Relaxed structures from a DFT study of these cases:
- a Ga dangling bond (backed by three N) with added F near the interface of Al2O3 on Al0.25Ga0.75N(0001)
- a Ga dangling bond (backed by three N) near the interface of Al2O3 on Al0.25Ga0.75N(0001)

They can include metastable forms and reference structures, such as a clean host or a free molecule. Learned potentials proposed many of the starting structures, and made any amorphous part.

A periodic cell (Al71FGa56H4N75O79, charge +2, net moment 1 μB), relaxed in HSE06:
286
Lattice="11.4785 0 0 -0.4415 11.47 0 -0.3357 -0.4538 23.5157" pbc="T T T"
N 5.587 3.207 0.005
N 2.522 4.038 0.088
N 10.941 4.797 0.114
N 7.839 5.506 0.059
N 0.799 10.097 0.052
N 0.316 1.687 0.172
N 8.71 2.399 0.154
N 4.715 6.282 0.184
N 6.911 8.596 0.188
N 6.552 0.152 0.294
N 1.728 7.094 0.267
N 10.024 7.846 0.307
N 3.936 9.327 0.261
N 9.117 10.918 0.321
N 3.478 0.937 0.669
Al 5.294 1.505 0.709
Ga 2.065 2.291 0.703
Ga 7.359 3.741 0.676
Ga 4.317 4.467 0.749
Ga 10.448 3.019 0.754
Ga 1.205 5.278 0.792
Ga 9.563 6.005 0.794
Ga 6.534 6.766 0.771
Al 3.487 7.546 0.827
Ga 0.33 8.339 0.826
Ga 2.538 10.554 0.779
Ga 10.949 11.342 0.795
Al 8.294 0.715 0.879
Ga 8.66 9.092 0.888
Al 5.661 9.836 0.858
Al 3.53 1.214 2.62
N 5.346 1.499 2.646
N 2.063 2.325 2.686
N 10.506 2.961 2.712
N 7.424 3.757 2.682
N 4.317 4.469 2.724
N 6.52 6.804 2.734
N 3.403 7.467 2.715
N 10.96 11.372 2.747
N 8.247 0.676 2.763
N 1.215 5.324 2.751
N 9.601 5.999 2.751
N 0.33 8.237 2.767
N 8.724 9.092 2.81
N 5.643 9.896 2.751
N 2.456 10.301 2.803
Al 6.507 0.193 3.346
Ga 8.729 2.478 3.346
Ga 5.693 3.251 3.335
Ga 0.366 1.705 3.365
Ga 2.531 4.05 3.361
Ga 10.939 4.743 3.375
Ga 7.838 5.518 3.354
Ga 4.771 6.241 3.353
Al 1.663 7.04 3.37
Ga 10.027 7.769 3.381
Ga 6.963 8.581 3.402
Ga 3.961 9.169 3.394
Ga 0.625 9.988 3.444
Ga 9.156 10.892 3.386
N 2.723 11.291 3.747
N 6.513 0.178 5.251
N 0.31 1.724 5.328
N 8.769 2.477 5.313
N 5.655 3.245 5.294
N 2.547 4.013 5.316
N 10.927 4.707 5.343
N 7.817 5.56 5.309
N 4.801 6.303 5.312
N 1.663 7.053 5.271
N 10.029 7.833 5.332
N 3.881 9.328 5.31
N 9.176 10.841 5.341
N 6.995 8.568 5.353
N 0.769 10.104 5.353
Al 2.546 10.601 5.732
F 3.418 1.068 5.759
Ga 8.318 0.676 5.94
Ga 7.447 3.774 5.938
Ga 4.325 4.524 5.932
Ga 9.605 6.033 5.935
Al 6.535 6.813 5.916
Ga 3.43 7.552 5.947
Al 8.739 9.084 5.938
Ga 5.646 9.854 5.941
Ga 11.379 -0.084 5.995
Ga 5.435 1.523 6.028
Al 10.472 2.972 5.958
Ga 1.202 5.303 5.97
Ga 0.33 8.31 5.969
Ga 1.904 2.41 6.089
N 2.577 10.627 7.718
N 6.539 6.814 7.799
N 8.761 9.107 7.829
N -0.053 -0.036 7.933
N 8.294 0.713 7.889
N 5.194 1.468 7.898
N 10.499 2.914 7.862
N 7.446 3.713 7.879
N 4.275 4.504 7.857
N 1.254 5.239 7.935
N 9.625 6.021 7.869
N 3.434 7.623 7.88
N 0.353 8.319 7.898
N 5.597 9.887 7.87
N 2.041 2.265 7.981
Ga 4.769 6.316 8.436
Ga 6.972 8.621 8.449
Al 3.85 9.398 8.441
Ga 6.527 0.186 8.544
Ga 3.398 0.914 8.489
Al 8.752 2.458 8.48
Ga 5.643 3.272 8.49
Al 2.581 4.008 8.534
Ga 10.909 4.729 8.524
Ga 7.851 5.539 8.485
Ga 1.682 7.065 8.533
Ga 10.062 7.802 8.523
Ga 0.836 10.108 8.513
Ga 9.202 10.886 8.519
Al 0.31 1.696 8.59
N 4.777 6.29 10.344
N 3.854 9.429 10.342
N 8.782 2.477 10.355
N 5.615 3.287 10.402
N 2.661 3.999 10.421
N 7.821 5.545 10.423
N 6.947 8.703 10.374
N 6.472 0.214 10.482
N 3.374 0.903 10.456
N 0.305 1.691 10.515
N 10.882 4.706 10.485
N 1.7 7.038 10.493
N 10.069 7.769 10.46
N 0.863 10.057 10.481
N 9.221 10.89 10.455
Ga 7.419 3.729 10.941
Ga 1.235 5.214 10.916
Ga 5.128 1.523 11.033
Al 4.394 4.579 11.012
Ga 6.513 6.872 10.968
Ga 3.502 7.613 10.974
Ga 8.752 9.114 11.011
Al 5.598 9.909 10.979
Ga 8.294 0.695 11.079
Ga 2.093 2.238 11.073
Al 10.46 2.943 11.062
Ga 0.348 8.271 11.149
Al 2.56 10.613 11.098
Ga -0.049 -0.182 11.184
Ga 9.547 6.021 11.183
H 8.337 0.716 12.615
O 1.148 4.993 12.737
O 6.616 7.347 12.727
O 5.343 9.896 12.712
O 4.742 2.035 12.841
O 7.349 3.372 12.765
O 4.756 4.775 12.763
O 3.884 7.477 12.772
O 9.081 8.961 12.826
O 10.411 2.985 12.88
O 2.603 10.799 12.889
O 1.883 2.431 12.989
O 9.01 6.11 13.008
O 0.24 7.878 13.048
O -0.224 10.724 12.98
Al 5.701 3.392 13.632
Al 8.172 7.649 13.562
Al 0.52 3.556 13.671
Al 5.336 8.287 13.684
Al 8.768 2.853 13.762
Al 3.995 6.042 13.806
Al 0.835 6.378 13.796
Al 4.178 10.728 13.807
Al 10.591 9.201 13.938
Al 3.334 2.168 13.979
Al 1.153 11.156 14.183
O 8.704 1.28 14.624
O -0.366 5.378 14.623
O 2.41 6.165 14.659
O 5.561 0.393 14.787
O 4.159 3.541 14.835
Al 9.329 5.702 14.793
O 6.974 8.559 14.754
O 4.244 9.296 14.832
O 5.109 6.783 14.918
O 3.111 0.688 14.981
O 9.583 7.594 14.992
O 0.448 0.801 15.055
O 6.698 2.908 15.093
O 9.039 3.953 15.068
O 0.761 9.648 15.115
O 9.496 10.188 15.111
Al 10.176 0.44 15.257
Al 7.057 1.077 15.422
O 0.841 3.357 15.403
O 7.526 5.842 15.542
Al 8.023 9.537 15.83
Al 6.522 7.236 16.004
Al 7.51 4.131 16.193
Al 4.527 0.739 16.309
Al -0.129 4.738 16.338
Al 2.353 6.318 16.43
O 7.291 11.008 16.39
Al 0.547 1.933 16.537
Al 4.031 8.984 16.504
Al 4.374 3.86 16.573
O 2.516 8.073 16.727
O 10.324 1.27 16.782
O 9.743 5.691 16.847
Al 0.992 9.083 16.753
O 0.748 6.113 16.913
Al 9.64 7.468 16.896
O 6.147 1.307 17.021
O 7.99 8.178 16.985
O 3.83 2.259 17.089
O 5.31 7.935 17.218
O 3.954 10.626 17.236
O 5.936 4.401 17.251
O 3.274 5.087 17.303
O 10.815 8.755 17.293
O -0.205 3.401 17.559
O 8.496 3.689 17.675
Al 7.175 0.272 17.909
Al 9.614 2.369 17.949
O 1.535 1.32 17.976
O 1.579 9.795 18.339
O 8.484 1.094 18.645
Al 9.072 5.233 18.56
Al 3.228 2.232 18.726
O 9.73 7.139 18.887
Al 5.064 7.567 18.933
Al 1.459 -0.117 19.022
Al 10.249 9.156 18.968
Al 5.878 4.528 19.069
Al 4.099 10.526 19.079
O 5.897 10.685 19.058
O 2.093 3.561 19.24
Al 2.925 5.199 19.242
O 8.671 10.005 19.231
O -0.66 10.889 19.155
Al 0.255 3.356 19.341
O 4.641 5.912 19.32
O 3.744 8.727 19.265
O 3.447 0.513 19.39
O 1.691 6.551 19.377
O 10.56 2.034 19.477
O 4.743 3.174 19.549
O 10.63 4.838 19.51
Al 1.946 8.355 19.517
Al 9.829 0.369 19.557
O 7.524 5.114 19.573
Al -0.179 6.566 19.691
Al 7.094 9.591 19.722
O 6.476 8.004 19.815
O 0.128 8.432 19.953
O 1.589 -0.341 20.965
Al 3.21 0.365 21.195
O 6.704 1.976 21.218
O 0.526 3.509 21.222
O 3.052 5 21.166
O 3.975 10.544 21.224
O 9.285 0.52 21.29
O 2.046 8.598 21.34
Al 5.23 2.847 21.415
O 5.794 4.667 21.4
O 3.38 2.106 21.511
O 8.921 3.758 21.479
Al 7.586 5.044 21.498
O 10.814 6.286 21.459
O 7.216 9.671 21.496
O 8.004 6.841 21.601
O 4.806 7.558 21.609
O 10.021 9.195 21.618
Al 0.464 9.506 21.595
Al 2.225 3.531 21.719
Al 10.578 4.463 21.703
Al 8.322 2.029 21.763
Al 4.468 5.801 21.824
Al 6.61 7.987 21.752
Al 3.662 8.922 21.9
Al 9.615 7.454 21.993
Al 8.735 10.385 22.012
H -0.053 1.218 22.669
H 6.266 -0.345 22.787
H 1.361 6.658 22.763

A periodic cell (Al71FGa56H4N75O79, charge +1), relaxed in HSE06:
286
Lattice="11.4785 0 0 -0.4415 11.47 0 -0.3357 -0.4538 23.5157" pbc="T T T"
N 3.518 0.889 0.019
N 0.803 10.082 0.023
N 8.759 2.406 0.143
N 5.607 3.192 0.05
N 2.551 4.027 0.075
N 10.974 4.799 0.116
N 7.872 5.505 0.062
N 0.365 1.681 0.162
N 4.738 6.298 0.192
N 6.954 8.592 0.175
N 3.987 9.314 0.198
N 6.574 0.165 0.31
N 1.757 7.093 0.284
N 10.066 7.847 0.325
N 9.153 10.919 0.319
Ga 2.176 2.216 0.626
Ga 2.578 10.569 0.647
Al 5.223 1.467 0.669
Ga 10.509 3.011 0.749
Ga 7.392 3.729 0.658
Ga 4.333 4.479 0.734
Ga 1.245 5.266 0.794
Ga 9.599 6.007 0.803
Ga 6.565 6.767 0.766
Al 3.513 7.578 0.83
Al 5.69 9.825 0.825
Ga 10.992 11.343 0.802
Al 8.334 0.724 0.856
Ga 0.375 8.359 0.853
Ga 8.695 9.096 0.892
N 2.163 2.203 2.599
N 2.565 10.597 2.58
N 8.301 0.689 2.732
N 5.21 1.396 2.678
N 10.565 2.968 2.715
N 7.456 3.739 2.66
N 4.327 4.512 2.702
N 6.549 6.801 2.728
N 3.424 7.572 2.727
N 5.683 9.88 2.716
N 1.273 5.305 2.759
N 9.648 6.022 2.763
N 0.42 8.319 2.802
N 8.755 9.1 2.814
N -0.473 11.382 2.759
Al 3.421 0.889 2.934
Ga 5.685 3.262 3.22
Al 6.579 0.15 3.254
Ga 8.782 2.481 3.335
Ga 2.573 3.968 3.327
Ga 7.87 5.52 3.344
Ga 4.774 6.304 3.338
Ga 3.883 9.379 3.324
Ga 0.427 1.707 3.378
Ga 10.982 4.753 3.38
Al 1.707 7.052 3.371
Ga 10.1 7.816 3.384
Ga 6.984 8.58 3.39
Ga 0.862 10.12 3.42
Ga 9.22 10.894 3.385
F 2.996 0.631 4.628
N 6.65 0.148 5.161
N 5.74 3.335 5.197
N 8.839 2.483 5.302
N 2.588 3.951 5.297
N 10.96 4.712 5.346
N 7.853 5.58 5.302
N 4.807 6.348 5.301
N 1.69 7.045 5.276
N 10.071 7.858 5.338
N 7.011 8.578 5.345
N 3.851 9.463 5.292
N 9.244 10.845 5.345
N 0.444 1.738 5.367
N 0.92 10.16 5.388
Ga 5.478 1.536 5.54
Ga 8.38 0.681 5.918
Ga 7.502 3.783 5.904
Ga 4.338 4.543 5.878
Ga 9.643 6.047 5.923
Al 6.548 6.822 5.901
Ga 3.438 7.627 5.913
Al 8.761 9.095 5.929
Ga 5.65 9.869 5.898
Ga -0.022 -0.073 5.993
Al 10.562 2.958 5.959
Ga 1.25 5.262 5.954
Ga 0.384 8.358 5.95
Al 2.655 10.732 6.073
Ga 2.189 2.268 6.17
N 4.026 1.118 6.55
N 4.875 1.383 7.846
N 7.368 3.675 7.849
N 4.213 4.498 7.816
N 6.507 6.802 7.789
N 8.721 9.096 7.826
N 5.53 9.856 7.84
N 8.208 0.701 7.867
N 10.444 2.9 7.868
N 1.224 5.224 7.933
N 9.582 5.995 7.863
N 3.405 7.619 7.868
N 0.304 8.293 7.898
N -0.103 -0.053 7.956
N 2.474 10.551 7.953
N 1.952 2.256 8.093
Ga 5.532 3.226 8.402
Ga 4.731 6.3 8.413
Ga 6.931 8.614 8.436
Ga 6.404 0.16 8.458
Al 8.691 2.441 8.459
Ga 10.875 4.712 8.516
Ga 7.802 5.511 8.467
Ga 1.649 7.051 8.518
Ga 10.016 7.776 8.512
Al 3.807 9.355 8.515
Ga 9.143 10.879 8.514
Al 0.235 1.689 8.616
Al 2.527 3.991 8.552
Ga 0.725 10.052 8.598
Ga 3.188 0.858 8.695
N 8.726 2.458 10.34
N 5.546 3.239 10.339
N 4.736 6.267 10.331
N 6.379 0.209 10.412
N 2.617 3.987 10.442
N 7.766 5.521 10.412
N 6.894 8.698 10.367
N 3.81 9.398 10.401
N 10.836 4.69 10.484
N 1.656 7.026 10.489
N 10.012 7.746 10.457
N 9.157 10.882 10.459
N 3.278 0.872 10.609
N 0.235 1.673 10.553
N 0.782 10.026 10.554
Ga 7.35 3.7 10.905
Ga 1.189 5.206 10.916
Ga 8.208 0.68 11.045
Al 4.354 4.554 10.998
Ga 6.468 6.863 10.962
Ga 3.46 7.578 10.992
Ga 8.704 9.1 11.011
Al 5.549 9.904 10.992
Ga 5.058 1.503 11.052
Ga 2.01 2.244 11.133
Al 10.398 2.933 11.071
Ga -0.121 -0.191 11.231
Ga 9.493 5.997 11.179
Ga 0.287 8.235 11.17
Al 2.49 10.559 11.177
H 8.162 0.679 12.585
O 7.302 3.366 12.738
O 1.123 5 12.736
O 6.59 7.354 12.72
O 5.311 9.914 12.733
O 4.732 4.759 12.751
O 3.868 7.468 12.784
O 9.055 8.955 12.827
O 4.708 2.029 12.86
O 10.358 2.991 12.887
O 1.837 2.448 13.034
O 8.983 6.106 13.013
O -0.278 10.733 13.027
O 2.556 10.739 12.961
O 0.213 7.869 13.064
Al 5.675 3.382 13.636
Al 8.146 7.643 13.564
Al 0.462 3.587 13.697
Al 5.315 8.29 13.701
Al 8.71 2.856 13.77
Al 3.988 6.029 13.81
Al 0.823 6.376 13.809
Al 4.148 10.727 13.855
Al 3.297 2.173 14.009
Al 10.557 9.185 13.969
Al 1.124 11.139 14.218
O 8.688 1.267 14.608
O -0.379 5.343 14.607
O 2.403 6.165 14.659
O 5.542 0.397 14.817
Al 9.32 5.705 14.805
O 6.963 8.557 14.757
O 4.149 3.54 14.854
O 5.105 6.771 14.917
O 4.247 9.296 14.878
O 3.1 0.689 15.007
O 9.595 7.599 14.991
O 0.443 0.789 15.097
O 6.707 2.906 15.071
O 9.017 3.955 15.066
O 0.737 9.631 15.136
O 9.471 10.191 15.132
Al 10.165 0.445 15.266
Al 7.047 1.072 15.43
O 0.828 3.353 15.419
O 7.521 5.852 15.534
Al 8 9.54 15.848
Al 6.51 7.235 16.011
Al 7.501 4.138 16.189
Al -0.127 4.742 16.345
Al 4.519 0.754 16.356
Al 2.354 6.347 16.429
O 7.269 11.011 16.408
Al 0.542 1.931 16.572
Al 4.352 3.862 16.596
Al 4.032 9.024 16.567
O 2.517 8.096 16.747
O 10.298 1.295 16.784
O 9.743 5.694 16.829
Al 0.987 9.101 16.782
O 0.735 6.148 16.867
Al 9.644 7.475 16.914
O 6.156 1.341 17.029
O 7.985 8.17 16.983
O 3.818 2.266 17.136
O 5.933 4.415 17.226
O 5.313 7.943 17.225
O 3.266 5.11 17.299
O 10.806 8.775 17.311
O 3.959 10.66 17.3
O -0.207 3.416 17.569
O 8.488 3.709 17.677
Al 7.166 0.295 17.928
O 1.51 1.341 18.018
Al 9.605 2.391 17.963
O 1.576 9.809 18.361
Al 9.086 5.25 18.565
O 8.484 1.109 18.658
Al 3.264 2.234 18.81
O 9.732 7.118 18.873
Al 5.085 7.585 18.948
Al 5.901 4.548 19.044
Al 10.278 9.204 18.984
Al 1.524 -0.085 19.103
O 5.907 10.712 19.085
O 2.117 3.593 19.244
Al 2.938 5.229 19.237
O 8.688 10.028 19.21
Al 4.093 10.573 19.204
O -0.626 10.919 19.193
Al 0.277 3.357 19.342
O 4.665 5.92 19.297
O 1.692 6.564 19.346
O 3.757 8.732 19.272
O 3.407 0.53 19.472
O 10.551 2.062 19.488
O 4.802 3.193 19.526
O 10.647 4.844 19.508
Al 1.955 8.366 19.511
Al 9.848 0.388 19.558
O 7.533 5.124 19.577
Al -0.173 6.573 19.69
Al 7.114 9.617 19.722
O 6.517 8.021 19.799
O 0.132 8.428 19.95
O 1.599 -0.345 21.017
O 6.727 1.996 21.234
O 0.548 3.52 21.218
O 3.06 5.058 21.16
O 4.002 10.535 21.179
O 9.3 0.523 21.289
O 2.062 8.587 21.329
O 3.426 2.205 21.428
Al 5.241 2.858 21.389
O 5.806 4.672 21.424
Al 3.203 0.377 21.517
O 8.945 3.77 21.475
Al 7.603 5.046 21.504
O 10.838 6.289 21.461
O 7.24 9.681 21.495
O 8.037 6.839 21.599
O 4.854 7.549 21.574
O 10.022 9.187 21.599
Al 0.478 9.509 21.595
Al 2.253 3.57 21.701
Al 10.602 4.469 21.706
Al 6.65 7.989 21.739
Al 8.352 2.039 21.758
Al 4.489 5.813 21.836
Al 3.697 8.909 21.848
Al 9.645 7.455 22.011
Al 8.761 10.388 22.013
H -0.023 1.193 22.66
H 6.277 -0.316 22.801
H 1.384 6.664 22.781

A periodic cell (Al71FGa56H4N75O79, charge +1), relaxed in HSE06:
286
Lattice="11.4785 0 0 -0.4415 11.47 0 -0.3357 -0.4538 23.5157" pbc="T T T"
N 0.764 10.091 0.04
N 2.509 4.017 0.106
N 10.931 4.797 0.114
N 7.833 5.509 0.06
N 0.321 1.689 0.193
N 8.694 2.395 0.16
N 4.698 6.319 0.191
N 6.913 8.599 0.183
N 3.94 9.34 0.238
N 6.507 0.169 0.322
N 1.722 7.091 0.283
N 10.024 7.851 0.325
N 9.087 10.93 0.338
Al 5.166 1.507 0.608
Ga 2.14 2.206 0.668
Ga 7.336 3.737 0.662
Ga 4.295 4.502 0.742
Ga 2.53 10.601 0.68
Ga 10.442 3.014 0.75
Ga 1.199 5.266 0.794
Ga 9.557 6.008 0.797
Ga 6.528 6.771 0.767
Al 3.474 7.593 0.841
Ga 0.335 8.354 0.84
Ga 10.93 11.343 0.796
Al 8.247 0.719 0.901
Ga 8.652 9.096 0.899
Al 5.658 9.834 0.861
N 5.001 1.796 2.47
N 2.074 2.192 2.695
N 10.476 2.97 2.712
N 7.418 3.76 2.667
N 4.257 4.612 2.707
N 6.521 6.781 2.73
N 3.378 7.615 2.735
N 5.682 9.819 2.748
N 2.494 10.651 2.654
N 10.933 11.373 2.749
N 8.21 0.662 2.791
N 1.219 5.311 2.757
N 9.616 6.022 2.758
N 0.379 8.308 2.787
N 8.724 9.085 2.823
Al 3.39 0.935 2.978
Ga 0.313 1.701 3.347
Ga 5.634 3.403 3.269
Ga 2.536 3.993 3.316
Ga 4.731 6.358 3.348
Ga 3.862 9.42 3.337
Ga 8.696 2.468 3.359
Ga 10.935 4.747 3.374
Ga 7.85 5.516 3.351
Al 1.675 7.056 3.361
Ga 10.068 7.803 3.379
Ga 6.97 8.527 3.41
Ga 0.782 10.106 3.378
Ga 9.169 10.877 3.403
Al 6.614 -0.024 3.529
N 5.045 0.892 3.72
N 5.692 3.303 5.231
N 0.281 1.712 5.321
N 8.778 2.458 5.323
N 2.555 3.96 5.286
N 10.937 4.697 5.343
N 7.838 5.546 5.309
N 4.798 6.326 5.312
N 1.675 7.036 5.269
N 10.043 7.82 5.335
N 3.853 9.415 5.306
N 0.825 10.091 5.335
N 6.738 0.025 5.407
N 7.011 8.519 5.366
N 9.241 10.804 5.357
F 3.06 0.747 5.523
Ga 5.462 1.453 5.676
Ga 7.453 3.758 5.926
Ga 4.331 4.516 5.896
Ga 1.22 5.277 5.95
Ga 9.616 6.022 5.933
Al 6.546 6.782 5.92
Ga 3.438 7.575 5.92
Ga 0.334 8.298 5.945
Al 8.75 9.064 5.946
Ga -0.061 -0.11 5.989
Ga 8.419 0.647 6.009
Al 10.471 2.964 5.957
Ga 5.667 9.79 5.992
Al 2.496 10.464 6.019
Ga 1.886 2.368 6.065
N 5.16 1.423 7.689
N 4.273 4.486 7.827
N 6.545 6.787 7.806
N 8.765 9.086 7.842
N -0.038 -0.064 7.941
N 8.327 0.696 7.942
N 10.509 2.896 7.867
N 7.449 3.685 7.871
N 1.26 5.218 7.922
N 9.627 5.998 7.872
N 3.438 7.61 7.871
N 0.355 8.303 7.893
N 5.589 9.832 7.913
N 2.568 10.573 7.863
N 2.05 2.232 7.955
Ga 5.628 3.203 8.399
Ga 4.771 6.288 8.425
Ga 6.503 0.182 8.459
Ga 3.426 0.913 8.476
Al 8.762 2.444 8.49
Al 2.586 3.984 8.511
Ga 10.916 4.711 8.521
Ga 7.849 5.508 8.485
Ga 1.686 7.044 8.522
Ga 10.065 7.777 8.526
Ga 6.982 8.59 8.471
Al 3.867 9.347 8.512
Ga 9.214 10.862 8.543
Al 0.317 1.673 8.59
Ga 0.803 10.072 8.582
N 5.605 3.25 10.341
N 4.777 6.268 10.339
N 6.452 0.202 10.427
N 3.376 0.886 10.446
N 8.786 2.464 10.363
N 2.659 3.976 10.402
N 7.817 5.524 10.427
N 6.953 8.684 10.394
N 3.856 9.398 10.389
N 0.307 1.672 10.518
N 10.885 4.689 10.485
N 1.7 7.019 10.488
N 10.071 7.747 10.467
N 0.854 10.032 10.527
N 9.226 10.871 10.476
Ga 7.402 3.703 10.918
Ga 1.24 5.193 10.911
Ga 5.127 1.504 11.023
Al 4.397 4.548 10.987
Ga 6.511 6.853 10.98
Ga 3.502 7.582 10.99
Ga 8.758 9.093 11.028
Al 5.603 9.902 10.986
Ga 8.273 0.676 11.055
Ga 2.095 2.221 11.075
Al 10.462 2.927 11.068
Al 2.562 10.598 11.116
Ga -0.055 -0.194 11.218
Ga 9.543 5.999 11.19
Ga 0.347 8.241 11.171
H 8.258 0.677 12.594
O 7.331 3.354 12.745
O 4.754 4.754 12.747
O 1.164 4.984 12.732
O 6.616 7.337 12.738
O 5.348 9.905 12.726
O 4.733 2.023 12.832
O 3.895 7.47 12.782
O 9.088 8.947 12.84
O 10.405 2.973 12.883
O 2.604 10.8 12.904
O 1.878 2.423 12.988
O 9.013 6.102 13.015
O -0.231 10.721 13.008
O 0.25 7.864 13.062
Al 5.694 3.374 13.629
Al 8.172 7.638 13.577
Al 0.51 3.562 13.683
Al 5.339 8.289 13.702
Al 8.748 2.848 13.76
Al 4.012 6.029 13.805
Al 0.847 6.362 13.803
Al 4.179 10.73 13.828
Al 3.326 2.156 13.985
Al 10.588 9.185 13.971
Al 1.146 11.155 14.206
O 8.694 1.269 14.613
O -0.359 5.337 14.598
O 2.427 6.16 14.651
O 5.544 0.407 14.808
O 4.16 3.523 14.842
Al 9.341 5.696 14.806
O 6.978 8.56 14.759
O 5.117 6.775 14.922
O 4.256 9.305 14.862
O 3.099 0.687 14.998
O 9.611 7.593 14.994
O 0.443 0.798 15.075
O 6.706 2.908 15.078
O 9.027 3.95 15.059
O 0.752 9.642 15.129
O 9.486 10.191 15.128
Al 10.17 0.445 15.265
Al 7.05 1.079 15.431
O 0.858 3.349 15.411
O 7.534 5.854 15.536
Al 8.013 9.544 15.847
Al 6.521 7.239 16.016
Al 7.503 4.139 16.184
Al -0.107 4.742 16.336
Al 4.515 0.754 16.35
Al 2.37 6.35 16.419
O 7.271 11.012 16.406
Al 0.549 1.933 16.561
Al 4.353 3.856 16.588
Al 4.036 9.032 16.551
O 2.525 8.101 16.732
O 10.308 1.294 16.779
O 9.758 5.688 16.823
Al 0.992 9.098 16.776
O 0.748 6.155 16.85
Al 9.651 7.468 16.909
O 6.15 1.336 17.026
O 7.994 8.172 16.982
O 3.814 2.264 17.133
O 5.929 4.419 17.227
O 5.315 7.954 17.224
O 3.265 5.107 17.293
O 10.808 8.772 17.305
O 3.948 10.662 17.294
O -0.205 3.418 17.56
O 8.488 3.707 17.67
Al 7.159 0.29 17.926
O 1.508 1.337 18.006
Al 9.605 2.388 17.954
O 1.56 9.804 18.362
O 8.48 1.108 18.649
Al 9.077 5.246 18.557
Al 3.242 2.237 18.803
O 9.723 7.115 18.864
Al 5.061 7.595 18.944
Al 5.879 4.56 19.046
Al 10.264 9.21 18.97
Al 1.504 -0.086 19.092
O 5.89 10.715 19.084
O 2.093 3.598 19.231
Al 2.918 5.227 19.238
O 8.67 10.024 19.221
Al 4.074 10.575 19.203
O -0.649 10.925 19.172
Al 0.264 3.364 19.341
O 4.637 5.933 19.299
O 3.733 8.739 19.271
O 1.669 6.569 19.355
O 3.385 0.529 19.471
O 10.545 2.063 19.483
O 4.769 3.211 19.524
O 10.629 4.843 19.514
Al 1.934 8.371 19.525
Al 9.832 0.393 19.565
O 7.521 5.129 19.568
Al -0.195 6.578 19.7
Al 7.093 9.617 19.727
O 6.485 8.024 19.808
O 0.102 8.438 19.963
O 1.56 -0.345 21.005
O 6.686 2.005 21.224
O 0.526 3.526 21.223
O 3.032 5.052 21.17
O 3.969 10.543 21.186
O 9.271 0.533 21.295
O 2.033 8.596 21.345
O 3.384 2.208 21.421
Al 5.206 2.88 21.392
O 5.781 4.701 21.404
Al 3.158 0.381 21.505
O 8.91 3.765 21.48
Al 7.575 5.055 21.498
O 10.799 6.293 21.464
O 7.204 9.689 21.5
O 8.001 6.85 21.602
O 4.813 7.571 21.591
O 9.989 9.203 21.622
Al 0.444 9.517 21.602
Al 2.223 3.566 21.725
Al 10.569 4.467 21.7
Al 6.611 7.999 21.748
Al 8.304 2.037 21.77
Al 4.456 5.829 21.836
Al 3.662 8.93 21.88
Al 9.608 7.466 22.01
Al 8.717 10.401 22.028
H -0.043 1.213 22.689
H 6.223 -0.34 22.815
H 1.359 6.66 22.779
N 3.119 0.44 23.512
N 5.223 2.782 23.508
